Relaxed structures from a DFT study of a vacancy of In next to a vacancy of P in InP (F-43m)

They can include metastable forms and reference structures, such as a clean host or a free molecule. Learned potentials proposed many of the starting structures, and made any amorphous part.

A periodic cell (127 In and 127 P atoms, charge +1, net moment 1 μB), relaxed in HSE06:
254
Lattice="-11.8044 11.8044 11.8044 11.8044 -11.8044 11.8044 11.8044 11.8044 -11.8044" pbc="T T T"
In 11.796 8.847 -8.844
P 7.374 7.38 -7.375
P 13.272 7.377 -7.379
P 10.316 10.328 -7.385
In 8.855 8.849 -5.897
In 5.91 11.808 -5.909
In 11.79 11.793 -5.907
In 8.849 14.753 -5.906
In 17.587 5.966 -5.755
In 14.782 8.715 -5.801
P 13.259 10.296 -4.459
P 7.379 4.426 -4.426
P 13.304 4.455 -4.413
P 4.431 7.373 -4.424
P 10.331 7.374 -4.427
P 7.377 10.33 -4.43
P 4.433 13.281 -4.427
P 10.323 13.274 -4.43
In 5.9 2.954 -2.956
In 11.826 2.971 -2.958
In 8.856 5.903 -2.953
In 14.854 5.989 -3.028
In 5.907 8.856 -2.951
In 17.696 2.975 -2.941
In 2.953 5.904 -2.946
In 11.802 8.844 -2.936
In 2.976 11.813 -2.938
In 8.851 11.8 -2.95
In 5.907 14.759 -2.95
In 2.959 17.714 -2.948
P 13.288 1.49 -1.475
P 19.178 1.487 -1.475
P 4.426 4.424 -1.473
P 10.329 4.425 -1.478
P 16.236 4.466 -1.481
P 1.47 7.372 -1.47
P 7.38 7.38 -1.476
P 13.283 7.352 -1.495
P 4.433 10.327 -1.466
P 10.323 10.326 -1.473
P 1.476 13.274 -1.468
P 7.374 13.276 -1.476
P 4.424 16.229 -1.476
In 17.707 0.012 -0.004
In 23.591 0.009 -0.01
In 8.856 2.949 -0.014
In 2.94 2.954 -0.005
In 14.775 2.983 -0.02
In 5.899 5.91 -0.008
In 11.81 5.9 -0.009
In 2.954 8.847 -0.001
In 14.735 8.786 0.02
In 8.851 8.853 0.006
In 0.038 11.796 0.048
In 5.904 11.809 0.012
In 11.799 11.793 0.005
In 8.853 14.744 -0.003
In 2.956 14.758 0.011
In 0.005 17.711 0.01
In 5.896 17.708 -0.003
In 2.951 20.652 -0.004
P 13.292 -1.462 1.463
P 19.177 -1.471 1.472
P 4.419 1.469 1.474
P 10.331 1.476 1.474
P 16.23 1.49 1.467
P 22.126 1.48 1.472
P 1.472 4.426 1.474
P 7.389 4.436 1.463
P 13.279 4.426 1.476
P -1.475 7.377 1.482
P 4.429 7.376 1.479
P 10.332 7.374 1.474
P 16.25 7.352 1.472
P 1.496 10.314 1.501
P 7.379 10.332 1.481
P 13.28 10.321 1.475
P -1.474 13.274 1.483
P 4.43 13.287 1.487
P 10.329 13.277 1.478
P 1.476 16.231 1.479
P 7.362 16.215 1.465
P 4.42 19.177 1.481
P 1.45 22.119 1.454
In 2.902 -0.008 2.912
In 8.842 -0.019 2.895
In 14.771 0.01 2.943
In 20.65 0.005 2.947
In -0.011 2.954 2.946
In 5.888 2.987 2.908
In 11.81 2.954 2.945
In 17.713 2.971 2.929
In 2.94 5.907 2.945
In 14.764 5.9 2.945
In 8.856 5.912 2.951
In -0.01 8.847 2.959
In 5.899 8.861 2.952
In 11.8 8.851 2.955
In -2.947 11.793 2.965
In 2.961 11.813 2.968
In 8.848 11.811 2.96
In 0.005 14.758 2.961
In 5.892 14.768 2.981
In -2.946 17.713 2.964
In 2.946 17.699 2.972
P 4.358 -1.548 4.399
P 10.346 -1.451 4.409
P 16.236 -1.473 4.42
P 1.467 1.47 4.424
P 7.404 1.489 4.404
P 13.281 1.476 4.424
P 19.176 1.485 4.416
P -1.479 4.425 4.428
P 4.423 4.426 4.427
P 10.328 4.422 4.427
P 16.233 4.425 4.426
P -4.427 7.375 4.424
P 1.477 7.377 4.432
P 7.378 7.382 4.425
P 13.281 7.374 4.423
P -1.469 10.328 4.439
P 4.432 10.33 4.435
P 10.326 10.331 4.428
P -4.424 13.275 4.432
P 1.478 13.284 4.434
P 7.378 13.289 4.437
P -1.477 16.229 4.43
P 4.436 16.257 4.454
In 9.16 -3.307 5.595
In 5.545 0.289 5.563
In 14.78 -2.964 5.888
In 11.86 -0.019 5.913
In 14.769 2.949 5.899
In 2.901 2.987 5.892
In 8.837 2.995 5.917
In -5.901 5.903 5.899
In -0.013 5.908 5.897
In 5.888 5.925 5.892
In 11.803 5.912 5.899
In -2.957 8.849 5.9
In 2.947 8.86 5.904
In 8.849 8.862 5.906
In 14.748 8.853 5.904
In -5.904 11.8 5.904
In 0.003 11.81 5.909
In 5.898 11.817 5.912
In 11.794 11.811 5.907
In -2.948 14.753 5.906
In 2.947 14.773 5.909
In -5.898 17.702 5.903
In 0.009 17.697 5.907
P 13.29 -7.394 7.393
P 7.364 -7.348 7.391
P 10.337 -4.477 7.443
P 13.318 -1.48 7.38
P 4.391 1.495 7.411
P 10.35 1.489 7.35
P -4.427 4.426 7.376
P 1.457 4.437 7.391
P 13.292 4.436 7.366
P 7.375 4.457 7.38
P -7.377 7.38 7.375
P -1.479 7.38 7.381
P 4.422 7.382 7.383
P 10.329 7.382 7.377
P -4.424 10.33 7.378
P 1.479 10.333 7.382
P 7.376 10.334 7.379
P 13.273 10.332 7.376
P -7.378 13.276 7.381
P -1.466 13.289 7.384
P 4.425 13.292 7.381
P 4.586 -4.213 7.559
In 11.843 -2.941 8.838
In 2.897 -0.054 8.829
In 5.913 2.99 8.842
In -2.952 5.897 8.848
In -5.902 8.856 8.848
In 0.005 8.854 8.847
In -2.945 11.808 8.845
In 11.774 -8.841 8.863
In -0.013 2.94 8.854
In 11.847 2.987 8.867
In 2.95 5.906 8.856
In 8.863 5.925 8.867
In 5.902 8.862 8.853
In 11.803 8.861 8.855
In 2.954 11.816 8.852
In 8.843 11.817 8.857
In 8.705 -5.838 8.972
In 9.192 0.289 9.21
P 7.195 -4.212 10.169
P 13.268 -10.322 10.325
P 10.3 -7.352 10.319
P 1.473 1.463 10.325
P -1.479 4.423 10.331
P 4.423 4.419 10.332
P 10.328 4.426 10.332
P -4.43 7.373 10.324
P 1.474 7.377 10.332
P 7.372 7.382 10.333
P 13.276 7.376 10.326
P -7.388 10.327 10.322
P -1.47 10.332 10.323
P 4.427 10.336 10.327
P 10.319 10.33 10.323
P -4.427 13.281 10.322
P 10.356 -1.548 10.397
P 4.343 -1.425 10.412
P 7.344 1.495 10.364
In 5.979 -5.815 11.706
In 8.846 -8.835 11.808
In 11.783 -5.91 11.808
In 8.752 -3.089 11.777
In 2.951 2.931 11.804
In 0.003 5.893 11.802
In 5.899 5.906 11.805
In -2.937 8.84 11.78
In 2.96 8.853 11.795
In 8.851 8.86 11.808
In -5.916 11.813 11.779
In 0.007 11.814 11.788
In 5.926 -0.053 11.858
In 8.863 2.987 11.853
P -4.429 10.325 13.242
P 7.363 -7.349 13.255
P 7.409 -1.508 13.3
P 4.43 1.463 13.282
P 1.478 4.416 13.277
P 7.363 4.438 13.298
P -1.48 7.371 13.283
P 4.423 7.377 13.281
P 10.323 7.377 13.278
In 8.848 -5.912 14.746
In -2.962 5.864 14.731
In 0.039 8.842 14.715
In -5.888 8.863 14.717
In 5.887 -2.961 14.757
In 2.946 -0.012 14.76
In -0.003 2.947 14.758
In 5.901 2.94 14.768
In 2.952 5.893 14.752
In 5.908 8.854 14.75
P 4.423 -1.478 16.237
P 1.473 1.473 16.231
P -1.481 4.426 16.236
P 4.424 4.423 16.234
P -4.493 7.327 16.222
P 1.472 7.371 16.235
In 2.954 2.94 17.706
In -2.976 2.975 17.731
In 0.024 5.864 17.717
P -1.486 1.485 19.181
In 2.939 0.005 20.655

A periodic cell (127 In and 127 P atoms), relaxed in r2SCAN:
254
Lattice="-11.8135 11.8135 11.8135 11.8135 -11.8135 11.8135 11.8135 11.8135 -11.8135" pbc="T T T"
In 8.859 11.816 -8.853
In 11.81 8.853 -8.839
P 7.381 7.388 -7.377
P 13.291 7.391 -7.37
P 10.335 10.341 -7.376
In 5.91 5.903 -5.905
In 11.825 5.9 -5.898
In 8.868 8.857 -5.897
In 5.915 11.819 -5.909
In 11.825 11.793 -5.883
In 8.859 14.763 -5.907
In 17.588 5.944 -5.771
In 14.8 8.732 -5.771
P 7.386 4.431 -4.428
P 13.318 4.462 -4.411
P 4.433 7.38 -4.424
P 10.343 7.384 -4.426
P 7.384 10.34 -4.43
P 4.433 13.296 -4.432
P 10.335 13.287 -4.431
In 5.904 2.958 -2.959
In 11.834 2.978 -2.96
In 8.869 5.909 -2.954
In 14.868 6.012 -3.025
In 5.913 8.863 -2.952
In 5.912 14.772 -2.952
In 2.958 17.729 -2.951
In 17.709 2.98 -2.943
In 2.951 5.911 -2.945
In 11.836 8.853 -2.943
In 2.974 11.826 -2.941
In 8.868 11.807 -2.947
P 7.385 1.483 -1.481
P 13.295 1.491 -1.473
P 19.192 1.487 -1.473
P 4.428 4.429 -1.472
P 10.348 4.439 -1.473
P 16.248 4.471 -1.482
P 7.387 7.385 -1.475
P 13.327 7.393 -1.482
P 4.433 10.334 -1.47
P 10.343 10.336 -1.474
P 1.471 13.285 -1.47
P 7.381 13.287 -1.478
P 4.425 16.243 -1.476
In 11.816 0.012 -0.013
In 17.72 0.012 0.001
In 23.613 0.007 -0.003
In 2.942 2.957 0
In 8.869 2.96 -0.013
In 14.787 2.99 -0.021
In 5.904 5.915 -0.005
In 11.847 5.932 -0.021
In 2.951 8.855 0
In 8.869 8.864 0.001
In 0.02 11.805 0.041
In 5.91 11.815 0.007
In 2.952 14.77 0.011
In 8.863 14.757 -0.003
In 0 17.723 0.01
In 5.898 17.724 0.002
In 2.953 20.669 0.002
P 13.296 -1.462 1.47
P 19.194 -1.47 1.479
P 4.422 1.472 1.481
P 10.335 1.479 1.481
P 16.239 1.491 1.472
P 22.144 1.479 1.48
P 1.471 4.431 1.479
P 7.394 4.44 1.47
P 13.292 4.436 1.474
P 4.428 7.382 1.481
P 10.348 7.383 1.472
P 1.487 10.324 1.497
P 7.386 10.338 1.479
P -1.484 13.286 1.482
P 4.429 13.29 1.481
P 10.335 13.288 1.48
P 1.474 16.245 1.482
P 7.366 16.227 1.466
P -1.481 19.199 1.481
P 4.423 19.194 1.489
P 1.456 22.137 1.466
In 2.912 -0.008 2.932
In 8.842 -0.014 2.909
In 5.893 2.988 2.922
In 11.821 2.965 2.945
In 17.727 2.978 2.932
In 14.787 5.931 2.92
In 11.834 8.871 2.932
In 17.725 -2.952 2.952
In 14.779 0.012 2.95
In -0.007 2.953 2.956
In 2.942 5.91 2.953
In 8.869 5.922 2.95
In -0.022 8.853 2.957
In 5.905 8.869 2.952
In 2.955 11.82 2.967
In 8.859 11.817 2.961
In -0.003 14.767 2.96
In 5.895 14.767 2.974
In -2.95 17.726 2.967
In 2.944 17.715 2.981
P 13.285 -4.434 4.438
P 4.367 -1.545 4.423
P 10.342 -1.455 4.424
P 16.247 -1.472 4.427
P 1.47 1.473 4.437
P 7.402 1.486 4.424
P 13.285 1.479 4.431
P 19.19 1.488 4.422
P -1.483 4.43 4.431
P 4.422 4.428 4.438
P 10.335 4.429 4.431
P 16.239 4.439 4.419
P 1.472 7.386 4.433
P 7.384 7.39 4.427
P 13.295 7.383 4.419
P -1.484 10.341 4.431
P 4.431 10.338 4.437
P 10.344 10.334 4.422
P -4.43 13.287 4.432
P 1.473 13.292 4.436
P 7.383 13.292 4.437
P -1.478 16.244 4.435
P 4.433 16.249 4.443
In 9.147 -3.311 5.62
In 5.545 0.291 5.619
In 14.787 -2.963 5.898
In 11.857 -0.014 5.924
In 2.912 2.978 5.919
In 8.842 3.001 5.924
In 14.779 2.96 5.898
In -0.014 5.913 5.903
In 5.893 5.93 5.897
In 11.816 5.922 5.898
In -2.963 8.857 5.899
In 2.945 8.867 5.908
In 8.862 8.872 5.905
In -0.008 11.816 5.907
In 5.9 11.825 5.916
In 11.805 11.817 5.907
In -2.954 14.763 5.907
In 2.942 14.782 5.915
In 8.835 14.782 5.931
P 7.374 -7.365 7.392
P 13.3 -7.4 7.4
P 1.491 -1.482 7.392
P 13.321 -1.479 7.389
P 10.342 1.486 7.365
P -4.433 4.431 7.38
P 1.456 4.444 7.4
P 13.296 4.44 7.372
P 7.378 4.465 7.389
P -1.484 7.388 7.385
P 4.423 7.39 7.389
P 10.339 7.39 7.382
P -4.431 10.34 7.382
P 1.474 10.343 7.386
P 7.382 10.341 7.384
P -7.383 13.287 7.385
P -1.469 13.302 7.39
P 4.426 13.3 7.388
P 10.329 13.292 7.383
P 10.343 -4.489 7.455
P 4.367 1.487 7.455
P 4.619 -4.238 7.556
In 11.838 -2.939 8.849
In 5.917 2.982 8.849
In 11.792 -8.86 8.871
In -0.004 2.936 8.871
In 11.844 2.987 8.873
In -2.956 5.903 8.856
In 2.953 5.908 8.868
In 8.869 5.93 8.873
In -5.908 8.863 8.854
In 0.001 8.861 8.854
In 5.905 8.869 8.861
In 11.814 8.869 8.862
In -2.951 11.819 8.851
In 2.951 11.826 8.86
In 8.85 11.825 8.866
In 8.724 -5.87 8.992
In 2.987 -0.132 8.991
In 9.147 0.291 9.221
P 7.21 -4.238 10.148
P 4.62 -1.646 10.147
P 13.286 -10.337 10.338
P 10.323 -7.379 10.333
P 13.277 -4.433 10.343
P 1.478 1.467 10.333
P -1.481 4.43 10.338
P 4.423 4.421 10.344
P 10.328 4.428 10.344
P -4.437 7.38 10.333
P 1.472 7.386 10.341
P 7.377 7.39 10.344
P 13.285 7.382 10.338
P -7.391 10.335 10.333
P -1.475 10.342 10.333
P 4.428 10.344 10.338
P 10.33 10.338 10.335
P 10.343 -1.545 10.399
P 7.311 1.487 10.399
In 5.977 -5.802 11.712
In 3.055 -2.878 11.711
In 8.851 -8.845 11.824
In 11.785 -5.912 11.822
In 8.724 -3.081 11.78
In 5.775 -0.132 11.78
In 0.011 -0.005 11.824
In 2.944 2.929 11.822
In -0.001 5.899 11.814
In 5.898 5.908 11.813
In -2.945 8.851 11.793
In 2.958 8.861 11.808
In 8.858 8.867 11.821
In -5.92 11.826 11.793
In 8.848 2.978 11.855
P 7.363 -7.352 13.262
P 4.435 -4.421 13.253
P 10.323 -4.423 13.288
P 1.505 -1.493 13.262
P 7.374 -1.482 13.275
P 4.433 1.467 13.288
P 1.474 4.428 13.292
P 7.366 4.444 13.311
P -1.485 7.38 13.295
P 4.425 7.386 13.294
P -4.436 10.335 13.258
In 5.895 -2.961 14.744
In -2.966 5.87 14.746
In -5.896 8.874 14.742
In 0.03 8.85 14.736
In 8.851 -5.914 14.755
In 2.942 -0.005 14.755
In 8.835 -0.02 14.755
In -0.004 2.95 14.77
In 5.895 2.936 14.77
In 2.952 5.9 14.767
P 7.378 -4.43 16.237
P 4.426 -1.478 16.237
P 1.473 1.475 16.245
P 4.429 4.43 16.247
P -4.502 7.324 16.237
P -1.484 4.428 16.251
In 5.906 -5.905 17.711
In 2.952 -2.95 17.711
In 5.9 -0.006 17.712
In 2.955 2.943 17.717
In 0.02 5.87 17.732
P 4.428 -4.428 19.193
P 1.474 -1.476 19.193
In 2.945 0.002 20.67

A periodic cell (127 In and 127 P atoms), relaxed in HSE06:
254
Lattice="-11.8044 11.8044 11.8044 11.8044 -11.8044 11.8044 11.8044 11.8044 -11.8044" pbc="T T T"
In 8.553 11.435 -8.553
P 10.396 10.267 -7.367
P 7.368 13.299 -7.368
In 8.863 8.812 -5.877
In 5.867 11.792 -5.867
P 4.427 7.373 -4.427
P 10.344 7.358 -4.413
P 7.384 10.323 -4.43
P 4.417 13.293 -4.418
In 2.958 5.875 -2.958
In 14.754 5.904 -2.961
In 11.811 8.855 -2.952
In 8.849 5.889 -2.946
In 5.9 8.844 -2.95
In 2.943 11.804 -2.944
In 8.842 11.793 -2.929
In 5.897 14.766 -2.937
In 2.929 17.741 -2.929
P 4.424 4.415 -1.47
P 10.329 4.421 -1.472
P 16.234 4.42 -1.482
P 1.48 7.367 -1.48
P 7.38 7.375 -1.475
P 13.283 7.375 -1.475
P 4.429 10.329 -1.479
P 10.333 10.324 -1.471
P 1.475 13.286 -1.475
P 7.374 13.283 -1.471
P 4.42 16.243 -1.478
P 1.469 19.22 -1.469
P 1.292 1.307 -1.293
In 2.917 2.817 -0.129
In 11.797 0.001 0.001
In 17.68 0.013 0.013
In 8.844 2.943 -0.005
In 14.734 2.962 -0.012
In -0.013 5.929 0.013
In 5.904 5.883 -0.009
In 11.797 5.905 -0.001
In 8.853 8.847 0.005
In 2.949 8.853 -0.007
In -0.001 11.812 0.001
In 5.899 11.804 0.007
In 2.951 14.766 0.002
In 0.01 17.731 -0.01
P 1.292 -1.291 1.308
P 1.537 4.437 1.407
P 4.411 1.468 1.468
P 10.326 1.476 1.476
P 16.198 1.472 1.472
P 7.378 4.421 1.477
P 13.275 4.43 1.478
P -1.472 7.411 1.472
P 4.447 7.391 1.46
P 10.329 7.377 1.48
P 1.481 10.333 1.471
P 7.383 10.332 1.475
P -1.476 13.283 1.476
P 4.428 13.285 1.475
P 1.477 16.239 1.473
P -1.468 19.197 1.468
In 2.917 -0.129 2.818
In 0.129 20.691 2.817
In 8.844 -0.005 2.943
In 5.889 2.929 2.929
In 17.661 2.934 2.934
In -2.935 5.948 2.934
In 2.992 5.927 2.94
In 0.004 14.765 2.943
In -2.929 17.72 2.929
In 2.96 17.72 2.944
In 14.733 -0.012 2.962
In 11.794 2.954 2.954
In 8.852 5.896 2.952
In 14.741 5.907 2.961
In 0.012 8.875 2.962
In 5.915 8.858 2.955
In 11.802 8.853 2.961
In -2.954 11.814 2.954
In 2.957 11.809 2.95
In 8.861 11.8 2.96
In 5.908 14.757 2.952
In 0.369 3.251 3.251
P 4.424 -1.47 4.416
P 10.329 -1.472 4.421
P 16.234 -1.482 4.42
P 1.537 1.407 4.438
P 7.378 1.478 4.421
P 13.275 1.478 4.43
P -1.495 4.436 4.436
P 4.43 4.421 4.421
P 10.333 4.435 4.435
P 16.234 4.427 4.426
P -4.427 7.374 4.426
P 1.481 7.374 4.42
P 7.381 7.376 4.427
P 13.282 7.384 4.439
P -1.478 10.334 4.43
P 4.429 10.329 4.424
P 10.331 10.327 4.435
P -4.435 13.275 4.435
P 1.472 13.279 4.421
P 7.383 13.282 4.426
P -1.478 16.231 4.421
P 4.428 16.231 4.423
P -4.421 19.178 4.421
P 1.47 19.185 4.415
In 2.958 -2.958 5.876
In 14.754 -2.961 5.904
In 8.849 -2.946 5.889
In -0.013 0.013 5.929
In 5.904 -0.009 5.883
In 11.797 0 5.905
In -2.935 2.934 5.948
In 2.992 2.941 5.927
In 8.852 2.952 5.896
In 14.741 2.961 5.907
In -5.911 5.911 5.911
In 0.011 5.937 5.937
In 5.908 5.901 5.9
In 11.796 5.924 5.923
In 8.86 8.844 5.915
In -2.961 8.867 5.907
In 2.961 8.855 5.904
In -5.923 11.813 5.923
In 0 11.811 5.905
In 5.921 11.795 5.9
In -2.952 14.757 5.896
In 2.946 14.76 5.889
In -5.901 17.701 5.9
In 0.009 17.704 5.883
P 4.427 -4.427 7.374
P 10.344 -4.413 7.357
P 1.48 -1.48 7.367
P 7.38 -1.475 7.375
P 13.283 -1.475 7.375
P -1.472 1.472 7.411
P 4.447 1.46 7.391
P 10.329 1.48 7.376
P -4.427 4.427 7.374
P 1.481 4.42 7.374
P 7.382 4.427 7.376
P 13.282 4.439 7.384
P -7.381 7.381 7.381
P -1.488 7.387 7.387
P 4.431 7.377 7.377
P 10.345 7.405 7.405
P -4.439 10.327 7.384
P 1.475 10.326 7.375
P 7.389 10.334 7.38
P -7.405 13.263 7.404
P -1.48 13.279 7.376
P 4.413 13.265 7.357
P -4.427 16.227 7.376
P 1.475 16.229 7.375
In 8.864 -5.877 8.812
In 5.9 -2.95 8.844
In 8.854 0.005 8.847
In 8.86 5.916 8.844
In 5.928 8.846 8.846
In -5.915 14.748 8.844
In 5.877 14.745 8.812
In -0.005 14.755 8.847
In 11.811 -2.952 8.855
In 2.949 -0.007 8.853
In 0.012 2.962 8.875
In 5.915 2.956 8.858
In 11.802 2.962 8.853
In -2.961 5.907 8.867
In 2.96 5.904 8.855
In -5.936 8.875 8.875
In 0.001 8.861 8.861
In 8.986 11.675 8.887
In -2.962 11.806 8.853
In 2.951 11.798 8.855
In 11.732 8.953 8.952
In -8.952 11.877 8.951
P 10.397 -7.367 10.267
P 7.384 -4.43 10.323
P 4.429 -1.479 10.329
P 10.333 -1.471 10.323
P 1.481 1.471 10.333
P 7.383 1.475 10.332
P -1.478 4.43 10.334
P 4.429 4.424 10.329
P 10.332 4.435 10.327
P -4.439 7.384 10.327
P 1.475 7.375 10.326
P 7.389 7.381 10.334
P -7.415 10.335 10.335
P -1.481 10.329 10.329
P 4.437 10.324 10.324
P 7.367 13.212 10.267
P -4.435 13.277 10.327
P 1.471 13.276 10.324
P 10.497 10.513 10.512
In 8.553 -8.553 11.435
In 8.987 8.888 11.675
In 5.867 -5.867 11.792
In 2.943 -2.943 11.804
In 8.842 -2.929 11.792
In -0.001 0.001 11.812
In 5.899 0.007 11.804
In -2.955 2.955 11.814
In 2.957 2.951 11.809
In 8.861 2.961 11.8
In -5.924 5.924 11.813
In 0 5.905 11.811
In 5.921 5.9 11.795
In -2.962 8.853 11.806
In 2.951 8.855 11.798
In -5.926 11.795 11.794
In -8.953 8.953 11.877
P 7.367 10.267 13.212
P 7.368 -7.368 13.299
P 4.417 -4.418 13.292
P 1.475 -1.475 13.285
P 7.374 -1.471 13.283
P -1.477 1.476 13.283
P 4.428 1.475 13.284
P -4.435 4.435 13.275
P 1.472 4.421 13.279
P 7.383 4.427 13.282
P -7.405 7.405 13.263
P -1.48 7.377 13.279
P 4.413 7.358 13.265
P -4.435 10.327 13.277
P 1.471 10.324 13.276
In -5.916 8.844 14.748
In 5.877 8.812 14.745
In 5.898 -2.937 14.765
In 2.951 0.002 14.766
In 0.004 2.943 14.765
In 5.908 2.952 14.756
In -2.952 5.896 14.757
In 2.946 5.889 14.76
In -0.005 8.847 14.755
P 4.421 -1.478 16.243
P 1.477 1.473 16.239
P -1.478 4.421 16.231
P 4.428 4.423 16.231
P -4.427 7.376 16.227
P 1.475 7.375 16.229
In 2.929 -2.929 17.74
In 0.01 -0.01 17.73
In -2.929 2.929 17.719
In 2.96 2.944 17.72
In -5.901 5.901 17.701
In 0.009 5.883 17.704
P 1.469 -1.469 19.219
P -1.468 1.468 19.197
P -4.421 4.421 19.178
P 1.47 4.415 19.185
In 0.129 2.817 20.692
